Relaxed structures from a DFT study of a free-standing (210) film of 12 cation layers cut from antipolar orthorhombic (Pbca) Hf0.5Zr0.5O2; indexed on a 10.0 × 5.2 × 5.1 Å cell, Hf and Zr in alternate planes, bare

They can include metastable forms, forms that only their symmetry keeps from distorting, and reference structures, such as a clean host or a free molecule. Many lattices were held, and may come from another functional. Learned potentials proposed many of the starting structures, and made any amorphous part.

A film (24 Hf, 96 O and 24 Zr atoms), relaxed in r2SCAN+rVV10:
144
Lattice="5.0634 0 0 0 14.4991 0 0 0 34.2" pbc="T T F"
O 4.603 0.87 7.009
O 0.006 3.724 6.991
O 2.973 8.119 7.009
O 2.506 10.973 6.991
O 2.441 3.523 7.061
O 0.071 10.772 7.061
Zr 1.252 5.279 7.379
Zr 1.26 12.528 7.379
Hf 1.156 1.933 7.464
O 0.468 7.213 7.528
Hf 1.357 9.183 7.464
O 2.044 14.462 7.529
O 3.105 5.668 8.207
O 4.47 12.917 8.207
Hf 3.802 0.284 8.745
Zr 3.755 3.721 8.668
Hf 3.775 7.534 8.745
Zr 3.821 10.971 8.669
O 2.527 1.987 9.087
O 5.05 9.237 9.087
O 0.014 2.05 9.176
O 0.588 4.848 9.169
O 2.499 9.3 9.177
O 1.924 12.097 9.169
O 2.508 7.141 10.506
O 0.006 14.39 10.506
O 3.126 4.338 10.588
O 5.046 7.03 10.631
O 4.451 11.588 10.588
O 2.532 14.28 10.631
Zr 1.295 1.611 10.858
Zr 1.219 8.861 10.858
Hf 1.294 5.401 11.015
Hf 1.22 12.65 11.015
O 0.628 3.446 11.515
O 1.886 10.695 11.515
O 3.19 1.928 11.846
O 4.388 9.178 11.846
Zr 3.779 7.238 12.356
Zr 3.799 14.488 12.356
Hf 3.812 3.753 12.494
Hf 3.766 11.003 12.495
O 0.664 0.956 12.743
O 5.062 5.553 12.707
O 1.851 8.206 12.743
O 2.516 12.803 12.707
O 2.538 5.472 12.774
O 5.04 12.722 12.774
O 3.161 0.581 14.226
O 5.037 3.244 14.246
O 2.506 3.34 14.163
O 4.417 7.831 14.226
O 2.541 10.494 14.246
O 0.008 10.59 14.163
Zr 1.236 5.079 14.451
Zr 1.278 12.328 14.451
Hf 1.282 1.587 14.586
Hf 1.232 8.837 14.586
O 1.883 6.897 15.134
O 0.632 14.147 15.134
O 4.385 5.389 15.451
O 3.194 12.638 15.451
Zr 3.769 3.444 15.995
Zr 3.809 10.694 15.995
Hf 3.767 7.209 16.132
Hf 3.811 14.458 16.132
O 5.06 1.76 16.312
O 2.518 9.01 16.312
O 2.527 1.672 16.391
O 1.851 4.43 16.365
O 5.051 8.921 16.391
O 0.664 11.68 16.365
O 4.419 4.049 17.849
O 0.009 6.798 17.79
O 3.159 11.298 17.849
O 2.505 14.047 17.79
O 2.542 6.71 17.87
O 5.035 13.959 17.87
Zr 1.237 1.293 18.065
Zr 1.278 8.543 18.065
Hf 1.237 5.051 18.208
Hf 1.278 12.301 18.209
O 1.889 3.111 18.745
O 0.625 10.361 18.745
O 4.381 1.603 19.064
O 3.196 8.852 19.064
Zr 3.811 6.908 19.619
Zr 3.766 14.157 19.619
Hf 3.768 3.424 19.745
Hf 3.809 10.673 19.745
O 2.52 5.225 19.934
O 5.057 12.474 19.934
O 1.851 0.647 19.987
O 5.054 5.129 20.019
O 0.662 7.897 19.988
O 2.524 12.379 20.019
O 0.022 2.997 21.406
O 2.49 10.247 21.406
O 4.424 0.273 21.473
O 2.546 2.913 21.473
O 3.153 7.523 21.473
O 5.03 10.163 21.474
Zr 1.279 4.751 21.704
Zr 1.234 12.001 21.704
Hf 1.251 1.252 21.847
Hf 1.262 8.501 21.847
O 0.616 6.571 22.354
O 1.896 13.821 22.354
O 3.19 5.054 22.676
O 4.386 12.304 22.675
Zr 3.831 3.089 23.179
Zr 3.745 10.339 23.179
Hf 3.815 6.888 23.348
Hf 3.762 14.137 23.348
O 2.54 1.436 23.552
O 0.619 4.148 23.627
O 5.036 8.686 23.552
O 1.894 11.398 23.627
O 0.002 1.326 23.675
O 2.51 8.575 23.676
O 3.068 3.644 25.025
O 2.524 6.418 25.01
O 4.508 10.894 25.025
O 5.052 13.667 25.01
O 5.03 6.481 25.108
O 2.546 13.73 25.108
Zr 1.261 0.961 25.446
Zr 1.253 8.211 25.446
Hf 1.212 4.771 25.536
Hf 1.301 12.021 25.536
O 0.542 2.825 25.983
O 1.971 10.075 25.984
O 3.049 1.303 26.695
O 4.527 8.552 26.695
Hf 3.765 3.23 26.789
Zr 3.665 6.55 26.765
Hf 3.811 10.479 26.789
Zr 3.912 13.8 26.765
O 4.944 4.942 27.133
O 2.633 12.192 27.133
O 0.508 0.324 27.187
O 2.493 4.745 27.209
O 2.005 7.574 27.187
O 0.02 11.995 27.209
